Relaxed structures from a DFT study of interstitial H in amorphous In-Ga-Zn oxide (In:Ga:Zn = 5:1:6)

They can include metastable forms and reference structures, such as a clean host or a free molecule. Learned potentials proposed many of the starting structures, and made any amorphous part.

A periodic cell (Ga6HIn30O90Zn36, charge -1), relaxed in r2SCAN:
163
Lattice="12.7285 0 0 0 12.7285 0 0 0 12.7285" pbc="T T T"
O 7.318 12.573 0.017
O 8.18 2.98 0.06
O 5.227 7.126 0.205
In 4.889 4.976 0.294
O 0.094 5.423 0.329
Ga 12.454 7.279 0.302
O 11.7 2.401 0.432
O 8.259 5.911 0.369
Zn 11.231 4.335 0.491
In 7.022 10.428 0.481
Zn 3.979 1.229 0.954
Zn 9.187 7.443 0.999
O 11.997 10.008 1.042
O 2.762 5.561 1.065
O 3.369 8.935 1.164
O 9.008 10.483 1.291
O 2.115 1.22 1.405
In 10.745 11.692 1.434
O 9.712 0.842 1.508
Zn 1.321 12.094 1.497
O 5.75 1.419 1.766
Zn 5.168 8.27 1.815
In 8.133 4.398 1.868
O 0.491 7.688 1.946
O 6.008 4.544 2.027
In 7.721 0.716 2.13
O 10.227 4.108 2.128
O 12.357 0.156 2.251
In 1.05 5.524 2.313
O 6.362 9.705 2.308
Zn 1.877 8.993 2.391
In 11.259 2.093 2.513
O 10.003 7.965 2.674
Zn 11.785 8.955 2.792
O 0.294 3.367 2.884
Zn 8.851 9.624 2.979
O 1.455 10.829 2.973
O 7.878 2.649 3.106
In 1.893 2.099 3.384
In 5.715 2.938 3.421
O 5.02 7.118 3.365
O 8.1 5.819 3.536
O 10.68 10.899 3.59
O 7.815 12.102 3.625
O 12.119 6.075 3.689
O 3.657 3.056 3.8
O 4.564 12.103 3.819
Zn 12.609 11.913 3.966
Ga 6.389 6.169 4.122
In 10.091 6.244 4.058
O 1.824 5.472 4.235
In 6.289 10.761 4.197
O 2.249 8.495 4.279
O 10.489 1.377 4.393
In 2.938 11.026 4.413
Zn 9.223 2.903 4.48
Zn 9.51 12.421 4.462
O 1.622 0.33 4.553
Ga 3.96 7.893 4.671
Zn 0.752 7.222 4.785
O 12.327 8.921 4.839
O 8.24 9.63 4.777
In 12.65 4.362 4.876
O 5.665 4.626 4.946
O 6.098 1.628 5.049
O 4.621 9.587 4.951
O 10.561 4.287 5.128
In 3.463 4.657 5.227
Zn 4.789 0.35 5.469
O 1.302 2.908 5.473
In 10.456 9.844 5.546
O 9.979 7.539 5.812
O 6.645 6.984 5.861
O 12.221 11.556 5.858
O 3.722 6.651 5.97
Zn 8.118 8.178 6.053
Ga 1.59 1.232 6.187
O 8.277 3.309 6.163
O 5.965 11.541 6.277
O 9.54 11.691 6.346
O 0.169 5.991 6.418
Ga 7.017 2.017 6.534
In 0.684 9.973 6.456
O 2.604 11.011 6.549
O 3.411 1.041 6.757
In 6.808 4.976 6.777
Zn 10.11 3.651 6.935
Zn 4.608 10.269 6.9
In 11.204 0.197 7.15
O 3.074 4.269 7.297
In 11.399 7.117 7.36
Zn 2.933 7.571 7.43
O 11.337 9.284 7.52
In 7.704 11.413 7.464
O 0.468 0.928 7.592
O 5.917 3.119 7.561
Zn 1.307 5.039 7.645
O 7.665 0.769 7.7
Zn 4.022 2.604 7.707
O 1.294 8.551 7.716
O 7.689 9.282 7.677
O 10.447 2.009 7.896
Zn 6.167 7.823 7.945
O 4.445 8.685 7.918
O 10.417 5.252 8.044
Zn 3.157 12.259 8.108
Zn 8.536 5.587 8.546
O 5.507 5.937 8.589
O 0.413 3.833 8.912
O 2.126 6.426 8.888
O 4.569 11.281 9.031
O 10.949 11.881 8.954
In 8.77 1.733 9.157
Ga 11.2 10.088 9.204
In 3.684 5.173 9.345
H 6.045 5.787 9.394
O 2.597 0.725 9.529
In 0.871 1.909 9.46
O 8.138 3.696 9.461
O 11.944 6.967 9.52
O 4.223 3.188 9.591
Zn 6.187 3.251 9.6
In 11.601 4.855 9.737
Zn 7.945 9.426 9.694
In 1.184 8.165 9.798
Zn 4.657 9.383 9.797
O 7.613 11.417 9.814
O 6.355 8.344 9.954
O 9.833 9.285 10.172
O 0.01 9.907 10.221
O 8.655 6.469 10.267
O 6.589 1.442 10.415
Zn 10.301 7.413 10.558
In 5.662 12.21 10.555
Zn 11.358 12.615 10.701
O 9.717 1.09 10.844
O 3.113 8.883 10.823
O 0.315 0.643 11.08
Zn 3.531 2.188 11.061
Zn 2.2 12.475 11.14
O 6.293 5.018 11.22
O 3.373 5.584 11.343
Zn 8.68 12.183 11.314
O 1.708 2.93 11.434
O 10.542 4.348 11.38
In 8.439 4.598 11.386
In 6.885 7.132 11.587
O 4.078 0.391 11.837
O 1.011 7.945 11.935
O 5.388 10.524 11.874
O 10.417 11.491 11.984
Zn 0.313 9.995 12.143
Zn 1.879 4.637 12.243
Zn 9.946 9.603 12.293
In 6.404 1.91 12.445
In 3.09 7.401 12.408
Zn 3.561 10.253 12.401
O 10.769 7.689 12.463
O 8.039 8.677 12.45
O 1.847 11.214 12.531
Zn 9.885 1.936 12.557
O 4.559 2.942 12.609
Zn 0.712 1.82 12.699

A periodic cell (Ga6HIn30O90Zn36, charge -1), relaxed in HSE06:
163
Lattice="12.7285 0 0 0 12.7285 0 0 0 12.7285" pbc="T T T"
O 7.32 12.573 0.04
O 8.167 2.979 0.051
O 5.23 7.123 0.204
In 4.909 4.979 0.284
O 0.088 5.42 0.347
Ga 12.462 7.272 0.3
O 11.688 2.386 0.421
O 8.281 5.897 0.381
Zn 11.229 4.32 0.484
In 7.027 10.434 0.496
Zn 3.973 1.246 0.942
Zn 9.194 7.441 0.996
O 11.988 10.011 1.038
O 2.757 5.567 1.067
O 3.365 8.919 1.158
O 9.011 10.475 1.296
O 2.111 1.23 1.423
In 10.735 11.687 1.429
O 9.7 0.828 1.503
Zn 1.327 12.098 1.509
O 5.749 1.427 1.763
Zn 5.168 8.268 1.815
In 8.131 4.396 1.868
O 0.487 7.69 1.942
O 6.01 4.531 2.012
In 7.718 0.729 2.139
O 10.212 4.063 2.114
O 12.342 0.138 2.238
In 1.051 5.533 2.311
O 6.349 9.722 2.307
Zn 1.884 8.988 2.397
In 11.258 2.077 2.492
O 9.997 7.959 2.685
Zn 11.774 8.949 2.782
O 0.29 3.362 2.876
Zn 8.871 9.631 2.993
O 1.474 10.831 2.985
O 7.862 2.655 3.098
In 1.892 2.122 3.392
In 5.711 2.95 3.419
O 5.04 7.128 3.374
O 8.109 5.816 3.539
O 10.684 10.891 3.603
O 7.808 12.113 3.623
O 12.11 6.075 3.682
O 3.656 3.068 3.817
O 4.569 12.107 3.829
Zn 12.612 11.912 3.966
Ga 6.405 6.182 4.141
In 10.089 6.255 4.075
O 1.813 5.453 4.226
In 6.286 10.775 4.189
O 2.25 8.475 4.272
O 10.477 1.38 4.352
In 2.945 11.049 4.412
O 1.615 0.351 4.543
Zn 9.229 2.912 4.457
Zn 9.51 12.414 4.465
Ga 3.965 7.902 4.663
Zn 0.749 7.214 4.781
O 8.254 9.654 4.786
In 12.644 4.365 4.854
O 5.67 4.641 4.95
O 12.334 8.924 4.854
O 4.612 9.602 4.93
O 6.098 1.643 5.045
O 10.569 4.3 5.12
In 3.47 4.682 5.219
Zn 4.799 0.361 5.471
O 1.264 2.905 5.467
In 10.474 9.85 5.558
O 9.977 7.542 5.817
O 6.647 7.003 5.856
O 12.237 11.544 5.871
O 3.704 6.665 5.955
O 8.289 3.292 6.146
Zn 8.112 8.202 6.054
Ga 1.582 1.24 6.179
O 5.975 11.539 6.276
O 0.157 5.994 6.42
O 9.555 11.691 6.359
Ga 7.027 2.019 6.523
In 0.696 9.959 6.452
O 2.603 11.014 6.526
O 3.4 1.047 6.751
In 6.821 4.982 6.78
Zn 10.108 3.647 6.919
Zn 4.605 10.266 6.88
In 11.227 0.171 7.17
O 3.064 4.278 7.272
In 11.38 7.096 7.357
Zn 2.951 7.576 7.442
O 5.919 3.11 7.542
O 11.344 9.257 7.524
In 7.708 11.423 7.458
O 0.471 0.936 7.591
Zn 1.296 5.031 7.649
O 7.673 0.776 7.701
Zn 4.018 2.625 7.683
O 1.339 8.599 7.75
O 7.695 9.304 7.68
O 10.459 1.989 7.87
O 4.47 8.688 7.909
O 10.414 5.237 8.047
Zn 6.179 7.805 7.968
Zn 3.157 12.273 8.108
Zn 8.524 5.575 8.557
O 5.481 5.936 8.626
O 0.404 3.827 8.934
O 2.126 6.423 8.884
O 4.55 11.287 9.048
O 10.984 11.856 8.957
In 8.805 1.738 9.131
Ga 11.21 10.062 9.206
In 3.673 5.174 9.353
H 6.024 5.771 9.42
O 2.587 0.738 9.526
In 0.873 1.907 9.458
O 8.132 3.66 9.493
O 11.934 6.949 9.509
O 4.222 3.202 9.574
Zn 6.189 3.193 9.562
In 11.589 4.851 9.73
Zn 7.942 9.444 9.69
In 1.186 8.154 9.802
Zn 4.65 9.378 9.785
O 7.6 11.426 9.809
O 6.362 8.35 9.967
O 9.834 9.281 10.171
O 0.004 9.872 10.234
O 8.658 6.459 10.278
O 6.543 1.416 10.441
Zn 10.299 7.411 10.567
In 5.644 12.202 10.564
Zn 11.35 12.606 10.707
O 9.708 1.089 10.826
O 3.121 8.867 10.831
O 0.308 0.653 11.066
Zn 3.543 2.199 11.05
Zn 2.195 12.49 11.147
O 6.307 5.054 11.247
O 3.374 5.583 11.345
Zn 8.659 12.199 11.312
O 1.716 2.93 11.44
O 10.538 4.361 11.369
In 8.432 4.6 11.393
In 6.889 7.14 11.59
O 4.057 0.396 11.837
O 1.021 7.919 11.93
O 5.395 10.548 11.899
O 10.398 11.497 11.988
Zn 0.334 9.984 12.152
Zn 1.888 4.635 12.252
Zn 9.945 9.606 12.291
In 3.101 7.391 12.409
Zn 3.563 10.238 12.404
In 6.404 1.906 12.455
O 10.78 7.692 12.468
O 8.032 8.678 12.463
O 1.851 11.215 12.535
Zn 9.864 1.924 12.556
O 4.574 2.951 12.599
Zn 0.707 1.826 12.693

A periodic cell (Ga6HIn30O90Zn36, charge -1), relaxed in r2SCAN:
163
Lattice="12.7285 0 0 0 12.7285 0 0 0 12.7285" pbc="T T T"
O 7.325 12.591 0.003
O 8.194 2.962 0.078
O 5.228 7.148 0.227
O 0.108 5.415 0.321
Ga 12.459 7.267 0.285
O 11.721 2.376 0.434
In 4.865 5.011 0.35
O 8.29 5.888 0.401
Zn 11.266 4.307 0.476
In 7.035 10.427 0.46
Zn 3.968 1.256 0.955
Zn 9.191 7.443 1.012
O 12.008 10.003 1.032
O 2.757 5.572 1.058
O 3.336 8.967 1.163
O 9.013 10.488 1.292
O 2.105 1.217 1.397
In 10.755 11.686 1.443
O 9.727 0.834 1.508
Zn 1.303 12.099 1.488
O 5.758 1.419 1.754
Zn 5.152 8.345 1.788
In 8.201 4.341 1.857
O 0.463 7.672 1.942
In 7.734 0.689 2.098
O 10.273 4.059 2.122
O 6.019 4.639 2.153
O 12.355 0.151 2.28
In 1.043 5.516 2.32
O 6.369 9.732 2.3
Zn 1.82 9.008 2.371
In 11.269 2.083 2.524
O 9.977 7.97 2.697
Zn 11.757 8.943 2.792
O 0.296 3.378 2.901
Zn 8.821 9.639 2.994
O 1.444 10.841 2.972
O 7.87 2.624 3.102
O 4.932 7.085 3.243
In 1.879 2.086 3.375
In 5.706 2.833 3.438
O 8.111 5.75 3.509
O 10.66 10.885 3.6
O 7.819 12.086 3.608
O 3.649 3.05 3.734
Ga 6.27 5.902 3.701
O 12.099 6.063 3.713
O 4.564 12.134 3.839
Zn 12.591 11.902 3.987
In 10.064 6.245 4.079
O 1.828 5.506 4.248
In 6.271 10.773 4.192
O 2.17 8.479 4.259
O 10.475 1.366 4.408
In 2.92 11.075 4.41
Zn 9.213 2.89 4.495
Ga 3.88 7.893 4.526
Zn 9.496 12.409 4.478
O 1.618 0.33 4.567
Zn 0.695 7.215 4.807
O 12.282 8.907 4.846
O 8.192 9.619 4.799
In 12.646 4.362 4.913
O 5.617 4.564 4.887
O 4.58 9.571 4.881
O 6.129 1.559 5.06
O 10.549 4.279 5.146
In 3.441 4.634 5.207
Zn 4.782 0.331 5.525
O 1.334 2.921 5.46
O 6.596 6.932 5.565
In 10.425 9.819 5.559
O 9.893 7.531 5.834
O 3.897 6.703 5.908
H 5.663 7.066 5.87
O 12.217 11.545 5.874
Zn 8.019 8.181 6.09
Ga 1.591 1.247 6.195
O 8.238 3.32 6.166
O 5.953 11.49 6.287
O 9.521 11.658 6.362
O 0.17 5.979 6.462
In 0.678 9.955 6.459
O 2.624 11.007 6.55
Ga 7.017 1.98 6.556
In 6.72 4.924 6.697
O 3.41 1.07 6.77
Zn 4.586 10.204 6.855
Zn 10.071 3.657 6.952
In 11.188 0.198 7.158
O 3.123 4.324 7.261
In 11.347 7.085 7.359
Zn 3.028 7.569 7.388
O 11.354 9.254 7.522
In 7.686 11.375 7.489
O 0.449 0.952 7.584
O 5.907 3.073 7.559
O 7.669 0.734 7.711
Zn 1.386 5.088 7.721
O 1.378 8.543 7.684
O 7.663 9.22 7.747
Zn 3.992 2.647 7.754
O 10.402 2.006 7.899
O 4.525 8.677 7.957
O 10.314 5.273 8.051
Zn 3.175 12.275 8.106
Zn 6.237 7.789 8.28
O 5.766 5.912 8.393
Zn 8.409 5.621 8.578
O 0.386 3.848 8.87
O 2.269 6.455 8.894
O 10.961 11.865 8.955
O 4.577 11.328 9.057
In 8.725 1.743 9.178
Ga 11.217 10.073 9.201
In 3.993 5.366 9.343
In 0.883 1.944 9.445
O 8.134 3.74 9.446
O 2.622 0.78 9.507
O 11.949 6.943 9.507
O 4.236 3.3 9.605
Zn 6.19 3.361 9.604
In 11.556 4.834 9.7
In 1.217 8.15 9.767
Zn 4.63 9.47 9.817
Zn 7.962 9.457 9.796
O 7.621 11.432 9.832
O 6.332 8.455 10.134
O 9.856 9.28 10.188
O 0.036 9.887 10.198
O 8.625 6.488 10.293
O 6.608 1.496 10.402
Zn 10.306 7.399 10.556
In 5.675 12.26 10.57
Zn 11.374 12.621 10.69
O 9.728 1.097 10.837
O 3.105 8.923 10.833
O 0.329 0.664 11.053
Zn 3.549 2.287 11.062
Zn 2.228 12.529 11.125
O 3.424 5.632 11.333
Zn 8.706 12.192 11.328
O 1.709 2.963 11.422
O 10.542 4.331 11.377
In 8.449 4.591 11.401
O 6.303 4.955 11.364
In 6.883 7.088 11.619
O 4.094 0.476 11.819
O 1.013 7.938 11.918
O 5.367 10.601 11.914
O 10.439 11.494 11.985
Zn 0.331 9.995 12.12
Zn 1.897 4.686 12.189
Zn 9.975 9.598 12.311
In 6.391 1.946 12.431
In 3.095 7.431 12.403
Zn 3.544 10.289 12.41
O 10.77 7.678 12.463
O 8.052 8.661 12.467
O 1.838 11.256 12.508
Zn 9.91 1.92 12.556
Zn 0.733 1.832 12.676
O 4.55 2.982 12.679

A periodic cell (Ga6HIn30O90Zn36, charge -1), relaxed in HSE06:
163
Lattice="12.7285 0 0 0 12.7285 0 0 0 12.7285" pbc="T T T"
O 7.326 12.59 0.028
O 8.181 2.971 0.067
O 5.231 7.148 0.223
O 0.107 5.413 0.339
Ga 12.466 7.26 0.283
O 11.706 2.36 0.418
In 4.886 5.02 0.357
O 8.31 5.875 0.402
Zn 11.266 4.294 0.468
In 7.042 10.431 0.477
Zn 3.965 1.28 0.953
Zn 9.197 7.438 1.01
O 12.006 10.008 1.032
O 2.76 5.576 1.071
O 3.334 8.954 1.158
O 9.015 10.476 1.299
O 2.104 1.225 1.424
In 10.744 11.679 1.437
O 9.714 0.819 1.499
Zn 1.31 12.102 1.502
O 5.762 1.441 1.757
Zn 5.153 8.339 1.789
In 8.203 4.345 1.855
O 0.462 7.672 1.938
In 7.731 0.705 2.111
O 10.261 4.018 2.104
O 6.025 4.651 2.164
O 12.34 0.132 2.265
In 1.044 5.522 2.32
O 6.352 9.749 2.299
Zn 1.83 9.001 2.38
In 11.27 2.069 2.5
O 9.976 7.962 2.706
Zn 11.75 8.933 2.783
O 0.295 3.376 2.875
Zn 8.843 9.639 3.01
O 1.462 10.837 2.983
O 7.858 2.635 3.09
O 4.939 7.085 3.244
In 1.879 2.113 3.393
In 5.711 2.857 3.449
O 8.128 5.759 3.497
O 10.665 10.879 3.612
O 7.811 12.098 3.608
Ga 6.29 5.92 3.724
O 12.092 6.064 3.705
O 3.655 3.06 3.762
O 4.575 12.143 3.846
Zn 12.587 11.895 3.983
In 10.065 6.253 4.099
O 1.815 5.468 4.241
O 2.165 8.443 4.248
In 6.269 10.785 4.183
O 10.469 1.363 4.358
In 2.922 11.122 4.406
Zn 9.221 2.89 4.475
Ga 3.884 7.906 4.513
Zn 9.498 12.401 4.481
O 1.627 0.334 4.554
Zn 0.691 7.202 4.803
O 4.562 9.592 4.849
O 8.213 9.638 4.811
In 12.638 4.361 4.886
O 5.641 4.586 4.91
O 12.289 8.914 4.862
O 6.128 1.58 5.063
O 10.558 4.29 5.135
In 3.47 4.678 5.193
O 1.249 2.875 5.435
Zn 4.797 0.345 5.528
O 6.581 6.984 5.52
In 10.439 9.819 5.572
H 5.659 7.089 5.842
O 9.902 7.533 5.841
O 3.882 6.723 5.892
O 12.237 11.538 5.887
Zn 8.018 8.19 6.093
Ga 1.581 1.236 6.19
O 8.269 3.281 6.151
O 5.959 11.486 6.282
O 9.537 11.657 6.375
O 0.16 5.98 6.456
In 0.689 9.94 6.455
O 2.618 11.011 6.527
Ga 7.03 1.993 6.551
In 6.745 4.965 6.737
O 3.401 1.069 6.766
Zn 4.574 10.202 6.818
Zn 10.072 3.647 6.938
In 11.213 0.168 7.184
O 3.075 4.296 7.2
In 11.346 7.069 7.359
Zn 3.046 7.562 7.409
O 5.917 3.079 7.547
O 11.357 9.232 7.527
In 7.686 11.383 7.478
O 0.46 0.943 7.594
O 7.663 0.737 7.717
Zn 4 2.674 7.718
Zn 1.369 5.069 7.715
O 1.404 8.571 7.707
O 7.654 9.241 7.741
O 10.417 1.977 7.88
O 4.527 8.704 7.948
O 10.358 5.246 8.055
Zn 3.182 12.292 8.113
Zn 6.212 7.769 8.296
O 5.63 5.931 8.367
Zn 8.442 5.618 8.549
O 0.392 3.839 8.912
O 2.252 6.441 8.893
O 10.994 11.838 8.963
O 4.554 11.344 9.095
In 8.755 1.743 9.153
Ga 11.225 10.047 9.206
In 0.887 1.934 9.449
In 3.959 5.359 9.381
O 2.614 0.792 9.515
O 8.138 3.704 9.473
O 11.941 6.933 9.505
O 4.232 3.308 9.588
Zn 6.192 3.318 9.569
In 11.564 4.835 9.707
In 1.218 8.139 9.769
Zn 4.622 9.472 9.805
Zn 7.955 9.466 9.772
O 7.608 11.437 9.83
O 6.333 8.453 10.137
O 9.85 9.273 10.184
O 0.031 9.852 10.212
O 8.627 6.474 10.286
O 6.569 1.478 10.431
Zn 10.299 7.394 10.566
In 5.665 12.258 10.589
Zn 11.365 12.614 10.7
O 9.716 1.095 10.823
O 3.112 8.905 10.841
O 0.323 0.67 11.047
Zn 3.563 2.295 11.055
Zn 2.228 12.544 11.139
Zn 8.687 12.203 11.326
O 1.723 2.957 11.442
O 10.54 4.355 11.368
In 8.442 4.597 11.395
O 6.31 4.994 11.381
O 3.415 5.633 11.353
In 6.888 7.095 11.616
O 4.081 0.484 11.831
O 1.024 7.915 11.915
O 5.379 10.62 11.94
O 10.42 11.496 11.989
Zn 0.353 9.983 12.131
Zn 1.906 4.676 12.215
Zn 9.969 9.598 12.305
In 6.394 1.946 12.444
In 3.102 7.424 12.41
Zn 3.551 10.276 12.412
O 10.781 7.68 12.468
O 8.042 8.66 12.48
O 1.846 11.256 12.515
Zn 9.884 1.912 12.556
Zn 0.728 1.836 12.68
O 4.57 2.999 12.673

A periodic cell (Ga6In30O90Zn36), relaxed in r2SCAN:
162
Lattice="12.7285 0 0 0 12.7285 0 0 0 12.7285" pbc="T T T"
O 8.155 2.942 0.066
O 5.225 7.172 0.247
O 0.079 5.435 0.324
Ga 12.45 7.293 0.298
O 11.715 2.369 0.42
Zn 11.258 4.298 0.433
In 4.887 5.02 0.357
O 8.297 5.904 0.409
In 7.012 10.454 0.479
Zn 3.953 1.237 0.939
O 2.735 5.583 1.038
Zn 9.193 7.455 1.026
O 12.098 10.081 1.065
O 3.34 8.986 1.158
O 2.083 1.19 1.334
O 9.015 10.517 1.286
In 10.765 11.702 1.435
O 9.714 0.838 1.508
Zn 1.276 12.051 1.488
O 5.735 1.381 1.753
In 8.18 4.335 1.843
Zn 5.148 8.358 1.817
O 0.466 7.696 1.956
In 7.728 0.706 2.119
O 10.256 4.027 2.072
O 6.031 4.642 2.13
O 12.348 0.173 2.294
In 1.008 5.522 2.306
O 6.329 9.787 2.307
Zn 1.838 9.015 2.373
In 11.242 2.094 2.525
O 10 8.019 2.689
Zn 11.781 9.001 2.8
O 0.264 3.387 2.947
Zn 8.853 9.686 2.993
O 1.458 10.856 3.017
O 7.839 2.634 3.117
In 1.833 2.055 3.289
O 5.057 7.138 3.306
In 5.647 2.865 3.377
O 8.164 5.757 3.435
O 10.668 10.882 3.609
O 7.816 12.113 3.633
O 3.576 3.024 3.678
O 12.079 6.09 3.723
Ga 6.366 5.969 3.826
O 4.503 12.036 3.884
Zn 12.646 11.942 4.017
In 10.059 6.303 4.077
O 1.8 5.597 4.215
In 6.289 10.782 4.229
O 2.352 8.551 4.263
O 10.425 1.422 4.427
In 2.979 10.8 4.446
Zn 9.171 2.966 4.494
Zn 9.507 12.436 4.476
O 1.483 0.462 4.584
Ga 4.04 7.828 4.665
O 5.463 4.561 4.773
Zn 0.752 7.265 4.783
O 8.2 9.651 4.786
In 12.617 4.412 4.934
O 12.373 8.93 4.867
O 6.055 1.605 5.04
O 4.733 9.501 5.042
O 10.514 4.317 5.157
In 3.295 4.563 5.207
Zn 4.717 0.345 5.485
O 1.419 3.117 5.568
In 10.453 9.846 5.562
O 6.837 6.701 5.658
O 9.944 7.605 5.809
O 12.197 11.562 5.894
O 3.779 6.59 5.956
Zn 7.994 8.158 5.971
Ga 1.566 1.37 6.184
O 8.109 3.477 6.172
O 5.955 11.56 6.317
O 9.531 11.688 6.359
Ga 6.989 2.009 6.513
O 0.157 5.964 6.515
In 0.66 9.995 6.53
In 6.413 4.884 6.578
O 2.61 10.99 6.567
O 3.372 1.096 6.758
Zn 9.975 3.718 6.938
Zn 4.641 10.252 6.963
In 11.181 0.25 7.147
In 11.341 7.123 7.346
O 3.211 4.364 7.36
Zn 2.972 7.568 7.372
O 11.35 9.291 7.529
In 7.707 11.405 7.458
O 0.42 1.041 7.567
O 5.855 3.059 7.556
O 7.699 0.787 7.653
O 1.326 8.515 7.707
O 7.672 9.224 7.675
Zn 3.937 2.614 7.815
Zn 1.42 5.107 7.775
O 10.376 2.081 7.879
O 10.057 5.38 8.027
O 4.486 8.639 7.966
Zn 6.226 7.842 8.11
Zn 3.123 12.294 8.082
O 6.176 5.879 8.43
Zn 8.21 5.583 8.754
O 0.313 3.894 8.866
O 2.352 6.46 8.937
O 10.963 11.904 8.946
O 4.528 11.299 9.019
In 8.734 1.728 9.171
Ga 11.202 10.108 9.204
In 0.86 1.994 9.443
In 4.101 5.376 9.356
O 2.618 0.835 9.48
O 8.1 3.71 9.476
O 11.904 6.915 9.473
Zn 6.197 3.248 9.589
O 4.272 3.315 9.642
In 11.411 4.832 9.606
Zn 7.946 9.444 9.721
In 1.229 8.148 9.785
Zn 4.632 9.423 9.828
O 7.62 11.433 9.777
O 6.335 8.412 10.052
O 9.831 9.296 10.162
O 0.019 9.878 10.195
O 6.623 1.44 10.384
O 8.622 6.526 10.364
In 5.66 12.226 10.518
Zn 10.314 7.427 10.566
Zn 11.373 12.635 10.695
O 9.72 1.097 10.835
O 3.098 8.921 10.842
O 0.332 0.679 11.023
Zn 3.535 2.311 11.086
Zn 2.233 12.556 11.1
O 10.503 4.31 11.335
O 6.29 5.016 11.349
O 3.473 5.64 11.329
Zn 8.694 12.187 11.308
O 1.697 2.99 11.399
In 8.416 4.599 11.444
In 6.871 7.134 11.631
O 4.116 0.484 11.784
O 1.01 7.932 11.918
O 5.371 10.584 11.872
O 10.437 11.493 11.971
Zn 0.328 10.016 12.108
Zn 1.905 4.708 12.171
Zn 9.906 9.619 12.282
In 6.369 1.888 12.421
In 3.1 7.434 12.416
Zn 3.544 10.297 12.399
O 10.771 7.738 12.469
O 8.03 8.693 12.484
O 1.848 11.276 12.478
Zn 0.72 1.83 12.649
Zn 9.89 1.924 12.559
O 4.56 2.98 12.683
O 7.327 12.586 12.724
